Relaxed structures: P63/mmc Li3P(10-11) on Pm-3m BaSnO3(100)

2 cells of Li3P(10-11) on 4 of BaSnO3(100), with [1-210] along [010]; the film is strained by −1.5% and −2.3% in the plane and +0.9% along its normal. The learned potential PET-MAD placed the film on the substrate, for up to three pairs of terminations. DFT then relaxed up to 6 Å on each side of the interface, with the rest of the substrate held and the rest of the film rigid, and the same atoms of each slab alone.

The interface (20 Ba, 84 Li, 60 O, 28 P and 20 Sn atoms), relaxed in r2SCAN+rVV10:
212
Lattice="4.1233 0 0 0 16.4931 0 0 0 56" pbc="T T F"
O 2.059 2.06 6.933
O 2.059 6.183 6.933
O 2.059 10.307 6.933
O 2.059 14.43 6.933
Ba 0.001 -0.001 7.057
Ba 0.001 4.122 7.057
Ba 0.001 8.245 7.057
Ba 0.001 12.369 7.057
O 0 2.06 8.993
Sn 2.061 2.059 8.972
O 2.062 4.122 8.993
O 0 6.183 8.993
Sn 2.061 6.183 8.972
O 2.062 8.245 8.993
O 0 10.306 8.993
Sn 2.061 10.306 8.972
O 2.062 12.368 8.993
O 0 14.43 8.993
Sn 2.061 14.429 8.972
O 2.062 16.491 8.993
O 2.061 2.062 11.042
O 2.061 6.185 11.042
O 2.061 10.309 11.042
O 2.061 14.432 11.042
Ba 4.121 4.12 11.071
Ba 4.121 8.244 11.071
Ba 4.121 12.367 11.071
Ba 4.121 16.49 11.071
O 2.062 0 13.106
O 0 2.062 13.106
Sn 2.062 2.062 13.106
O 2.062 4.123 13.106
O 0 6.185 13.106
Sn 2.062 6.185 13.106
O 2.062 8.246 13.106
O 0 10.308 13.106
Sn 2.062 10.308 13.106
O 2.062 12.37 13.106
O 0 14.431 13.106
Sn 2.062 14.431 13.106
Ba 0 0 15.167
O 2.062 2.062 15.167
Ba 0 4.123 15.167
O 2.062 6.185 15.167
Ba 0 8.246 15.167
O 2.062 10.308 15.167
Ba 0 12.37 15.167
O 2.062 14.431 15.167
O 2.062 0 17.229
O 0 2.062 17.229
Sn 2.062 2.062 17.229
O 2.062 4.123 17.229
O 0 6.185 17.229
Sn 2.062 6.185 17.229
O 2.062 8.246 17.229
O 0 10.308 17.229
Sn 2.062 10.308 17.229
O 2.062 12.37 17.229
O 0 14.431 17.229
Sn 2.062 14.431 17.229
Ba 0 0 19.291
O 2.062 2.062 19.291
Ba 0 4.123 19.291
O 2.062 6.185 19.291
Ba 0 8.246 19.291
O 2.062 10.308 19.291
Ba 0 12.37 19.291
O 2.062 14.431 19.291
O 0.034 2.071 21.331
Sn 2.029 10.303 21.347
O 4.09 10.287 21.33
O 2.03 12.366 21.319
O 4.09 14.444 21.314
O 2.054 0 21.357
Sn 2.095 2.054 21.354
O 2.098 4.133 21.352
O 0.032 6.197 21.365
Sn 2.093 6.194 21.361
O 2.069 8.246 21.369
Sn 2.029 14.441 21.353
Ba 0.096 4.096 23.337
Ba 4.036 12.398 23.27
O 2.175 2.064 23.407
O 2.15 6.212 23.445
Ba 4.121 8.292 23.42
O 1.942 10.335 23.411
O 1.961 14.369 23.416
Ba 4.111 16.466 23.417
O 3.962 10.546 25.229
O 0.166 2.154 25.33
O 3.977 14.242 25.298
O 1.924 16.476 25.426
Sn 2.223 2.055 25.503
O 2.252 4.134 25.462
Sn 2.232 6.167 25.506
O 2.237 8.229 25.49
Sn 1.89 10.307 25.503
O 0.176 5.969 25.638
Sn 1.917 14.465 25.559
O 1.994 12.39 25.797
Li 4.093 12.389 26.182
Li 4.107 3.866 26.346
Li 0.605 0.459 26.931
Li 2.909 8.542 27.29
Li 0.371 6.215 27.436
Li 2.093 12.471 27.665
P 2.657 1.898 28.018
P 1.026 10.197 28.059
P 0.916 14.482 28.314
P 2.486 6.345 28.469
Li 2.868 15.962 28.452
Li 0.616 2.345 29.02
Li 0.826 8.064 29.182
Li 3.041 10.438 29.18
Li 2.642 4.024 29.386
Li 0.738 12.343 29.631
Li 0.633 5.665 30.088
Li 2.841 14.057 30.086
Li 0.85 15.824 30.448
Li 2.762 1.822 30.667
Li 2.767 7.301 30.709
Li 0.903 10.168 30.79
P 0.747 3.47 31.199
P 2.883 11.733 31.218
P 0.724 7.888 31.788
P 2.889 16.108 31.792
Li 0.787 1.245 32.325
Li 2.848 3.999 32.321
Li 2.849 9.492 32.325
Li 0.786 12.245 32.321
Li 0.787 5.627 32.878
Li 2.849 13.873 32.878
Li 2.849 7.295 33.436
Li 0.788 15.542 33.436
Li 2.849 0.674 33.995
Li 0.786 3.431 33.986
Li 0.788 8.921 33.995
Li 2.847 11.677 33.986
P 2.849 5.044 34.518
P 0.787 13.291 34.518
P 0.788 1.201 35.114
P 2.85 9.447 35.114
Li 2.849 2.817 35.642
Li 0.786 5.57 35.638
Li 0.787 11.063 35.642
Li 2.848 13.817 35.638
Li 2.849 7.198 36.195
Li 0.787 15.445 36.195
Li 2.849 0.62 36.753
Li 0.788 8.867 36.753
Li 0.788 2.246 37.312
Li 2.847 5.002 37.303
Li 2.849 10.492 37.312
Li 0.786 13.249 37.303
P 0.787 6.616 37.835
P 2.849 14.862 37.835
P 2.85 2.772 38.431
P 0.788 11.019 38.431
Li 0.787 4.388 38.959
Li 2.848 7.142 38.955
Li 2.849 12.635 38.959
Li 0.786 15.388 38.955
Li 2.849 0.523 39.512
Li 0.787 8.77 39.512
Li 0.788 2.192 40.07
Li 2.849 10.438 40.07
Li 2.849 3.817 40.629
Li 0.786 6.574 40.62
Li 0.788 12.064 40.629
Li 2.847 14.82 40.62
P 2.849 8.187 41.152
P 0.787 16.434 41.152
P 0.788 4.344 41.748
P 2.85 12.591 41.748
Li 2.848 0.467 42.272
Li 2.849 5.96 42.276
Li 0.786 8.713 42.272
Li 0.787 14.206 42.276
Li 0.787 2.095 42.829
Li 2.849 10.341 42.829
Li 2.849 3.763 43.388
Li 0.788 12.01 43.388
Li 0.788 5.389 43.946
Li 2.847 8.145 43.937
Li 2.849 13.635 43.946
Li 0.786 16.392 43.937
P 2.849 1.535 44.462
P 0.787 9.781 44.462
P 2.849 5.894 45.022
P 0.788 14.141 45.022
Li 0.787 2.148 45.558
Li 0.786 7.552 45.563
Li 2.848 10.395 45.558
Li 2.848 15.799 45.563
Li 2.85 3.747 46.311
Li 0.788 11.994 46.311
Li 0.788 5.38 46.57
Li 2.849 13.626 46.57
Li 2.848 1.403 47.051
Li 0.786 9.649 47.051
Li 2.847 6.924 47.236
Li 0.786 15.171 47.236
P 0.788 3.15 47.881
P 2.849 11.397 47.881
P 0.787 7.579 48.233
P 2.849 15.826 48.233
Li 0.788 0.576 48.828
Li 2.85 8.823 48.828
Li 2.849 2.821 49.069
Li 0.787 5.386 49.108
Li 0.787 11.068 49.069
Li 2.849 13.632 49.108

The strained slab of P63/mmc Li3P(10-11) alone (84 Li and 28 P atoms), relaxed in r2SCAN+rVV10:
112
Lattice="4.1233 0 0 0 16.4931 0 0 0 35.84" pbc="T T F"
Li 2.834 4.079 6.941
Li 0.776 12.323 6.943
Li 0.769 6.596 6.97
Li 2.833 14.832 6.969
Li 0.771 0.616 7.21
Li 2.831 8.86 7.214
P 2.832 1.87 7.802
P 0.769 10.114 7.802
P 2.831 6.297 8.166
P 0.771 14.544 8.166
Li 0.77 2.531 8.791
Li 2.83 10.778 8.79
Li 0.772 8.052 8.992
Li 2.833 16.297 8.985
Li 2.83 4.065 9.476
Li 0.767 12.316 9.478
Li 0.769 5.674 9.707
Li 2.831 13.925 9.714
Li 2.83 1.887 10.473
Li 2.832 7.267 10.498
Li 0.769 10.134 10.473
Li 0.77 15.521 10.494
P 0.768 3.542 11.015
P 2.83 11.789 11.015
P 0.77 7.903 11.589
P 2.832 16.149 11.588
Li 0.769 1.287 12.117
Li 2.829 4.04 12.113
Li 2.83 9.533 12.117
Li 0.768 12.287 12.113
Li 0.768 5.668 12.67
Li 2.83 13.915 12.67
Li 2.831 7.337 13.229
Li 0.769 15.584 13.229
Li 2.831 0.716 13.787
Li 0.767 3.472 13.778
Li 0.769 8.963 13.787
Li 2.829 11.719 13.778
P 2.83 5.086 14.31
P 0.769 13.332 14.31
P 0.769 1.243 14.906
P 2.831 9.489 14.906
Li 2.83 2.858 15.434
Li 0.768 5.612 15.43
Li 0.769 11.105 15.434
Li 2.829 13.858 15.43
Li 2.83 7.24 15.987
Li 0.768 15.486 15.987
Li 2.831 0.662 16.546
Li 0.769 8.908 16.546
Li 0.769 2.287 17.104
Li 2.829 5.044 17.095
Li 2.831 10.534 17.104
Li 0.767 13.29 17.095
P 0.769 6.657 17.627
P 2.83 14.904 17.627
P 2.831 2.814 18.223
P 0.769 11.061 18.223
Li 2.829 7.183 18.747
Li 0.768 15.43 18.747
Li 0.769 4.43 18.751
Li 2.83 12.676 18.751
Li 2.83 0.565 19.304
Li 0.768 8.811 19.304
Li 0.769 2.233 19.863
Li 2.831 10.48 19.863
Li 2.831 3.859 20.421
Li 0.767 6.615 20.412
Li 0.769 12.105 20.421
Li 2.829 14.862 20.412
P 2.83 8.229 20.944
P 0.769 16.475 20.944
P 0.769 4.386 21.54
P 2.831 12.632 21.54
Li 2.829 0.508 22.064
Li 2.83 6.001 22.068
Li 0.768 8.755 22.064
Li 0.769 14.248 22.068
Li 0.768 2.136 22.621
Li 2.83 10.383 22.621
Li 2.831 3.805 23.18
Li 0.769 12.052 23.18
Li 0.769 5.431 23.738
Li 2.829 8.187 23.729
Li 2.831 13.677 23.738
Li 0.767 16.434 23.729
P 2.83 1.577 24.254
P 0.769 9.823 24.254
P 2.831 5.936 24.814
P 0.769 14.183 24.814
Li 0.768 2.19 25.35
Li 2.83 10.437 25.35
Li 0.767 7.594 25.355
Li 2.829 15.84 25.355
Li 2.831 3.789 26.103
Li 0.769 12.035 26.103
Li 0.769 5.421 26.362
Li 2.831 13.668 26.362
Li 2.829 1.444 26.843
Li 0.768 9.691 26.843
Li 2.829 6.966 27.029
Li 0.767 15.212 27.029
P 0.769 3.192 27.674
P 2.831 11.438 27.674
P 0.768 7.621 28.025
P 2.83 15.868 28.025
Li 0.77 0.618 28.62
Li 2.831 8.865 28.62
Li 2.83 2.863 28.861
Li 0.769 5.427 28.9
Li 0.769 11.109 28.861
Li 2.83 13.674 28.9

The interface (20 Ba, 84 Li, 60 O, 28 P and 20 Sn atoms), relaxed in r2SCAN+rVV10:
212
Lattice="4.1233 0 0 0 16.4931 0 0 0 56" pbc="T T F"
O 2.059 2.06 6.745
O 2.059 6.183 6.745
O 2.059 10.307 6.745
O 2.059 14.43 6.745
Ba 0.001 -0.001 6.869
Ba 0.001 4.122 6.869
Ba 0.001 8.245 6.869
Ba 0.001 12.369 6.869
O 0 2.06 8.806
Sn 2.061 2.059 8.784
O 2.062 4.122 8.806
O 0 6.183 8.806
Sn 2.061 6.183 8.784
O 2.062 8.245 8.806
O 0 10.306 8.806
Sn 2.061 10.306 8.784
O 2.062 12.368 8.806
O 0 14.43 8.806
Sn 2.061 14.429 8.784
O 2.062 16.491 8.806
O 2.061 2.062 10.855
Ba 4.121 4.12 10.884
O 2.061 6.185 10.855
Ba 4.121 8.244 10.884
O 2.061 10.309 10.855
Ba 4.121 12.367 10.884
O 2.061 14.432 10.855
Ba 4.121 16.49 10.884
O 2.062 0 12.918
O 0 2.062 12.918
Sn 2.062 2.062 12.918
O 2.062 4.123 12.918
O 0 6.185 12.918
Sn 2.062 6.185 12.918
O 2.062 8.246 12.918
O 0 10.308 12.918
Sn 2.062 10.308 12.918
O 2.062 12.37 12.918
O 0 14.431 12.918
Sn 2.062 14.431 12.918
Ba 0 0 14.98
O 2.062 2.062 14.98
Ba 0 4.123 14.98
O 2.062 6.185 14.98
Ba 0 8.246 14.98
O 2.062 10.308 14.98
Ba 0 12.37 14.98
O 2.062 14.431 14.98
O 2.062 0 17.042
O 0 2.062 17.042
Sn 2.062 2.062 17.042
O 2.062 4.123 17.042
O 0 6.185 17.042
Sn 2.062 6.185 17.042
O 2.062 8.246 17.042
O 0 10.308 17.042
Sn 2.062 10.308 17.042
O 2.062 12.37 17.042
O 0 14.431 17.042
Sn 2.062 14.431 17.042
Ba 0 0 19.103
O 2.062 2.062 19.103
Ba 0 4.123 19.103
O 2.062 6.185 19.103
Ba 0 8.246 19.103
O 2.062 10.308 19.103
Ba 0 12.37 19.103
O 2.062 14.431 19.103
O 0.038 6.183 21.144
O 4.086 14.429 21.144
O 2.022 0.004 21.156
Sn 2.027 2.07 21.17
O 4.088 2.071 21.165
O 2.054 4.12 21.159
Sn 2.099 6.178 21.16
O 2.101 8.251 21.156
O 0.035 10.318 21.165
Sn 2.096 10.317 21.17
O 2.07 12.366 21.159
Sn 2.025 14.425 21.16
Ba 0.103 8.237 23.139
Ba 4.021 16.483 23.139
Ba 0.002 4.155 23.228
O 2.186 6.162 23.208
Ba 4.122 12.402 23.228
O 1.938 14.408 23.208
O 1.964 2.068 23.254
O 2.159 10.315 23.254
O 0.178 6.328 25.059
O 3.946 14.575 25.057
O 1.873 0.006 25.279
Sn 1.874 2.046 25.328
O 1.884 4.087 25.278
Sn 2.234 6.173 25.308
O 2.251 8.253 25.279
Sn 2.251 10.292 25.328
O 2.241 12.333 25.279
Sn 1.89 14.419 25.308
O 3.93 1.823 25.468
O 0.194 10.069 25.468
Li 4.119 7.997 26.104
Li 0.005 16.243 26.102
Li 1.011 4.483 27.019
Li 3.108 12.729 27.022
Li 3.685 1.985 27.289
Li 0.438 10.236 27.288
P 2.904 6.144 27.827
P 1.217 14.39 27.827
P 1.557 2.308 28.272
P 2.567 10.554 28.273
Li 0.856 6.622 28.826
Li 3.266 14.869 28.826
Li 3.169 4.029 28.921
Li 0.954 12.275 28.923
Li 1.295 0.044 29.169
Li 2.827 8.29 29.17
Li 3.29 1.685 29.975
Li 0.831 9.931 29.974
Li 1.176 3.379 30.46
Li 3.005 6.167 30.535
Li 2.947 11.623 30.462
Li 1.117 14.414 30.535
P 0.983 7.706 31.03
P 3.138 15.953 31.03
P 3.2 3.876 31.594
P 0.922 12.122 31.594
Li 1.029 -0.001 32.129
Li 1.03 5.492 32.133
Li 3.091 8.246 32.129
Li 3.092 13.739 32.133
Li 3.091 1.627 32.686
Li 1.03 9.874 32.686
Li 1.03 3.296 33.244
Li 3.092 11.542 33.244
Li 3.092 4.921 33.803
Li 1.028 7.678 33.794
Li 1.031 13.168 33.803
Li 3.09 15.925 33.794
P 1.03 1.045 34.326
P 3.092 9.291 34.326
P 1.031 5.448 34.921
P 3.092 13.695 34.921
Li 3.091 1.571 35.446
Li 1.029 9.818 35.446
Li 3.092 7.064 35.45
Li 1.03 15.31 35.45
Li 1.03 3.199 36.003
Li 3.091 11.445 36.003
Li 3.092 4.867 36.561
Li 1.03 13.114 36.561
Li 1.028 1.003 37.111
Li 1.031 6.493 37.12
Li 3.09 9.249 37.111
Li 3.092 14.739 37.12
P 3.092 2.616 37.643
P 1.03 10.863 37.643
P 3.092 7.02 38.238
P 1.031 15.266 38.238
Li 3.092 0.389 38.767
Li 1.029 3.142 38.763
Li 1.03 8.635 38.767
Li 3.091 11.389 38.763
Li 3.091 4.77 39.32
Li 1.03 13.017 39.32
Li 1.03 6.439 39.878
Li 3.092 14.685 39.878
Li 3.09 2.575 40.428
Li 3.092 8.065 40.436
Li 1.028 10.821 40.428
Li 1.031 16.311 40.436
P 1.03 4.188 40.96
P 3.092 12.434 40.96
P 3.092 0.345 41.555
P 1.031 8.591 41.555
Li 1.03 1.96 42.084
Li 3.091 4.714 42.08
Li 3.092 10.207 42.084
Li 1.029 12.96 42.08
Li 1.03 6.342 42.637
Li 3.091 14.588 42.637
Li 3.092 8.011 43.195
Li 1.03 16.257 43.195
Li 1.028 4.146 43.745
Li 3.09 12.393 43.745
Li 3.092 1.389 43.753
Li 1.031 9.636 43.753
P 3.091 5.767 44.255
P 1.03 14.014 44.255
P 1.031 1.956 44.854
P 3.092 10.202 44.854
Li 3.092 3.49 45.298
Li 1.029 6.351 45.332
Li 1.03 11.737 45.298
Li 3.091 14.598 45.332
Li 3.09 7.98 45.957
Li 1.028 16.227 45.957
Li 3.09 1.416 46.772
Li 1.029 9.662 46.772
Li 1.03 3.271 46.883
Li 3.091 11.518 46.883
Li 3.088 5.703 46.964
Li 1.026 13.95 46.964
P 1.028 7.321 47.547
P 3.09 15.568 47.547
P 3.092 3.56 48.26
P 1.031 11.806 48.26
Li 1.025 5.179 48.699
Li 3.091 7.686 48.676
Li 3.086 13.425 48.699
Li 1.03 15.932 48.676
Li 1.03 2.645 49.296
Li 3.092 10.891 49.296

The strained slab of P63/mmc Li3P(10-11) alone (84 Li and 28 P atoms), relaxed in r2SCAN+rVV10:
112
Lattice="4.1233 0 0 0 16.4931 0 0 0 35.84" pbc="T T F"
Li 1.031 0.084 6.752
Li 3.091 2.605 6.781
Li 3.086 8.323 6.754
Li 1.025 10.823 6.782
Li 1.029 4.86 7.03
Li 3.09 13.112 7.02
P 3.091 6.115 7.615
P 1.028 14.368 7.613
P 1.029 2.302 7.979
P 3.087 10.545 7.978
Li 1.029 6.784 8.601
Li 3.089 15.029 8.601
Li 3.092 4.053 8.805
Li 1.034 12.301 8.793
Li 1.027 0.068 9.286
Li 3.091 8.318 9.29
Li 3.09 1.678 9.522
Li 1.028 9.93 9.532
Li 1.029 3.271 10.309
Li 3.091 6.136 10.284
Li 3.091 11.525 10.304
Li 1.028 14.383 10.283
P 1.029 7.791 10.827
P 3.09 16.037 10.826
P 3.091 3.905 11.402
P 1.03 12.151 11.399
Li 1.029 0.043 11.925
Li 1.03 5.535 11.929
Li 3.09 8.289 11.925
Li 3.091 13.782 11.929
Li 3.091 1.671 12.482
Li 1.029 9.917 12.482
Li 1.03 3.339 13.04
Li 3.091 11.586 13.04
Li 3.092 4.965 13.599
Li 1.028 7.721 13.59
Li 1.03 13.211 13.599
Li 3.089 15.968 13.59
P 1.029 1.088 14.122
P 3.091 9.335 14.122
P 1.03 5.491 14.718
P 3.092 13.738 14.718
Li 3.09 1.614 15.242
Li 3.091 7.107 15.246
Li 1.029 9.861 15.242
Li 1.03 15.354 15.246
Li 1.029 3.242 15.799
Li 3.091 11.489 15.799
Li 3.091 4.911 16.358
Li 1.03 13.157 16.358
Li 1.028 1.046 16.907
Li 1.03 6.536 16.916
Li 3.089 9.293 16.907
Li 3.092 14.783 16.916
P 3.091 2.659 17.439
P 1.029 10.906 17.439
P 3.092 7.063 18.035
P 1.03 15.309 18.035
Li 3.091 0.432 18.563
Li 1.029 3.186 18.559
Li 1.03 8.678 18.563
Li 3.09 11.432 18.559
Li 3.091 4.814 19.116
Li 1.029 13.06 19.116
Li 1.03 6.482 19.674
Li 3.091 14.729 19.674
Li 3.089 2.618 20.224
Li 3.092 8.108 20.233
Li 1.028 10.864 20.224
Li 1.03 16.354 20.233
P 1.029 4.231 20.756
P 3.091 12.477 20.756
P 3.092 0.388 21.352
P 1.03 8.634 21.352
Li 1.03 2.003 21.88
Li 3.09 4.757 21.876
Li 3.091 10.25 21.88
Li 1.029 13.004 21.876
Li 1.029 6.385 22.433
Li 3.091 14.632 22.433
Li 3.091 8.054 22.991
Li 1.03 16.3 22.991
Li 3.092 1.433 23.55
Li 1.028 4.189 23.541
Li 1.03 9.679 23.55
Li 3.089 12.436 23.541
P 3.09 5.811 24.052
P 1.029 14.057 24.052
P 1.03 1.999 24.65
P 3.092 10.245 24.65
Li 3.091 3.534 25.094
Li 1.028 6.395 25.128
Li 1.03 11.78 25.094
Li 3.09 14.641 25.128
Li 3.089 8.024 25.753
Li 1.028 16.27 25.753
Li 3.09 1.459 26.569
Li 1.028 9.705 26.569
Li 1.029 3.314 26.68
Li 3.091 11.561 26.68
Li 3.087 5.746 26.76
Li 1.026 13.993 26.76
P 1.028 7.365 27.343
P 3.089 15.611 27.343
P 3.092 3.603 28.056
P 1.03 11.85 28.056
Li 1.024 5.222 28.495
Li 3.091 7.729 28.472
Li 3.086 13.469 28.495
Li 1.029 15.976 28.472
Li 1.03 2.688 29.092
Li 3.091 10.934 29.092

The interface (20 Ba, 84 Li, 60 O, 28 P and 20 Sn atoms), relaxed in r2SCAN+rVV10:
212
Lattice="4.1233 0 0 0 16.4931 0 0 0 57.6" pbc="T T F"
O 2.059 2.06 6.634
O 2.059 6.183 6.634
O 2.059 10.307 6.634
O 2.059 14.43 6.634
Ba 0.001 -0.001 6.758
Ba 0.001 4.122 6.758
Ba 0.001 8.245 6.758
Ba 0.001 12.369 6.758
O 0 2.06 8.695
Sn 2.061 2.059 8.673
O 2.062 4.122 8.695
O 0 6.183 8.695
Sn 2.061 6.183 8.673
O 2.062 8.245 8.695
O 0 10.306 8.695
Sn 2.061 10.306 8.673
O 2.062 12.368 8.695
O 0 14.43 8.695
Sn 2.061 14.429 8.673
O 2.062 16.491 8.695
O 2.061 2.062 10.744
O 2.061 6.185 10.744
O 2.061 10.309 10.744
O 2.061 14.432 10.744
Ba 4.121 4.12 10.773
Ba 4.121 8.244 10.773
Ba 4.121 12.367 10.773
Ba 4.121 16.49 10.773
O 2.062 0 12.807
O 0 2.062 12.807
Sn 2.062 2.062 12.807
O 2.062 4.123 12.807
O 0 6.185 12.807
Sn 2.062 6.185 12.807
O 2.062 8.246 12.807
O 0 10.308 12.807
Sn 2.062 10.308 12.807
O 2.062 12.37 12.807
O 0 14.431 12.807
Sn 2.062 14.431 12.807
Ba 0 0 14.869
O 2.062 2.062 14.869
Ba 0 4.123 14.869
O 2.062 6.185 14.869
Ba 0 8.246 14.869
O 2.062 10.308 14.869
Ba 0 12.37 14.869
O 2.062 14.431 14.869
O 2.062 0 16.931
O 0 2.062 16.931
Sn 2.062 2.062 16.931
O 2.062 4.123 16.931
O 0 6.185 16.931
Sn 2.062 6.185 16.931
O 2.062 8.246 16.931
O 0 10.308 16.931
Sn 2.062 10.308 16.931
O 2.062 12.37 16.931
O 0 14.431 16.931
Sn 2.062 14.431 16.931
Ba 0 0 18.992
O 2.062 2.062 18.992
Ba 0 4.123 18.992
O 2.062 6.185 18.992
Ba 0 8.246 18.992
O 2.062 10.308 18.992
Ba 0 12.37 18.992
O 2.062 14.431 18.992
Sn 2.082 2.059 21.048
O 2.082 4.126 21.015
Sn 2.041 10.305 21.048
O 2.041 12.372 21.015
O 2.076 0.002 21.131
O 0.02 2.032 21.059
O 0.026 6.197 21.058
Sn 2.087 6.189 21.065
O 2.047 8.248 21.131
O 4.103 10.278 21.059
Sn 2.036 14.436 21.064
O 4.096 14.444 21.057
Ba 0.055 4.149 22.978
Ba 4.066 12.395 22.977
O 2.109 2.239 23.128
Ba 4.101 8.185 23.131
O 2.012 10.482 23.127
Ba 0.021 16.431 23.128
O 2.175 6.094 23.168
O 1.946 14.337 23.167
O 2.3 0.058 25.042
O 0.17 5.809 25.03
O 3.95 14.058 25.029
Sn 2.139 2.05 25.147
O 1.817 8.307 25.051
Sn 1.98 10.298 25.147
O 0.092 2.183 25.283
Sn 2.216 6.152 25.326
O 4.027 10.438 25.275
Sn 1.904 14.4 25.324
O 2.192 3.938 25.931
O 1.927 12.188 25.93
Li 0.137 4.064 26.098
Li 3.982 12.314 26.093
Li 0.563 7.924 26.723
Li 3.563 16.172 26.711
P 2.627 6.76 27.677
P 1.495 15.014 27.676
Li 2.285 4.366 27.973
Li 1.835 12.62 27.968
Li 0.646 6.271 29.049
Li 3.47 14.522 29.05
Li 1.165 0.165 29.354
Li 2.929 8.395 29.364
Li 3.093 2.374 29.746
Li 1.001 10.622 29.74
P 0.96 3.821 29.991
P 3.135 12.071 29.997
P 3.191 0.105 30.716
P 0.904 8.351 30.717
Li 3.029 4.636 30.969
Li 1.064 12.877 30.976
Li 1.019 1.759 31.327
Li 3.075 10.006 31.325
Li 0.983 6.128 31.796
Li 3.109 14.372 31.792
Li 3.034 7.734 32.22
Li 1.059 15.978 32.218
Li 3.078 1.138 32.847
Li 1.014 3.895 32.839
Li 1.016 9.385 32.847
Li 3.075 12.142 32.839
P 3.077 5.508 33.371
P 1.015 13.755 33.371
P 1.016 1.665 33.966
P 3.078 9.912 33.966
Li 3.077 3.281 34.495
Li 1.014 6.034 34.491
Li 1.015 11.527 34.495
Li 3.076 14.281 34.491
Li 3.077 7.662 35.048
Li 1.015 15.909 35.048
Li 3.077 1.084 35.606
Li 1.016 9.331 35.606
Li 1.016 2.71 36.164
Li 3.075 5.466 36.156
Li 3.078 10.957 36.164
Li 1.014 13.713 36.156
P 1.015 7.08 36.688
P 3.077 15.326 36.688
P 3.078 3.237 37.283
P 1.016 11.483 37.283
Li 1.015 4.852 37.812
Li 3.076 7.606 37.808
Li 3.077 13.099 37.812
Li 1.014 15.852 37.808
Li 3.077 0.987 38.365
Li 1.015 9.234 38.365
Li 1.016 2.656 38.923
Li 3.077 10.902 38.923
Li 3.078 4.282 39.481
Li 1.014 7.038 39.473
Li 1.016 12.528 39.481
Li 3.075 15.285 39.473
P 1.015 0.405 40.005
P 3.077 8.651 40.005
P 1.016 4.808 40.6
P 3.078 13.055 40.6
Li 3.076 0.931 41.125
Li 3.077 6.424 41.129
Li 1.014 9.178 41.125
Li 1.015 14.67 41.129
Li 1.015 2.559 41.682
Li 3.077 10.805 41.682
Li 3.077 4.228 42.24
Li 1.016 12.474 42.24
Li 1.014 0.363 42.79
Li 1.016 5.853 42.798
Li 3.075 8.61 42.79
Li 3.078 14.1 42.798
P 3.077 1.976 43.322
P 1.015 10.223 43.322
P 3.078 6.38 43.917
P 1.016 14.626 43.917
Li 1.014 2.502 44.442
Li 1.015 7.995 44.446
Li 3.076 10.749 44.442
Li 3.077 16.242 44.446
Li 3.077 4.134 44.983
Li 1.016 12.38 44.983
Li 1.014 5.791 45.531
Li 3.076 14.037 45.531
Li 3.075 1.948 46.058
Li 3.078 7.397 46.132
Li 1.014 10.194 46.058
Li 1.016 15.644 46.132
P 1.014 3.553 46.604
P 3.076 11.8 46.604
P 1.017 8.039 47.302
P 3.079 16.285 47.302
Li 1.014 1.295 47.518
Li 3.075 9.541 47.518
Li 3.075 4.046 47.729
Li 1.013 12.293 47.729
Li 1.016 5.714 48.288
Li 3.078 13.961 48.288
Li 3.077 7.266 48.81
Li 1.016 15.513 48.81
Li 1.009 3.594 49.485
Li 3.071 11.841 49.485
P 3.076 5.053 49.9
P 1.015 13.299 49.9
Li 1.015 5.689 51.026
Li 3.077 13.936 51.026
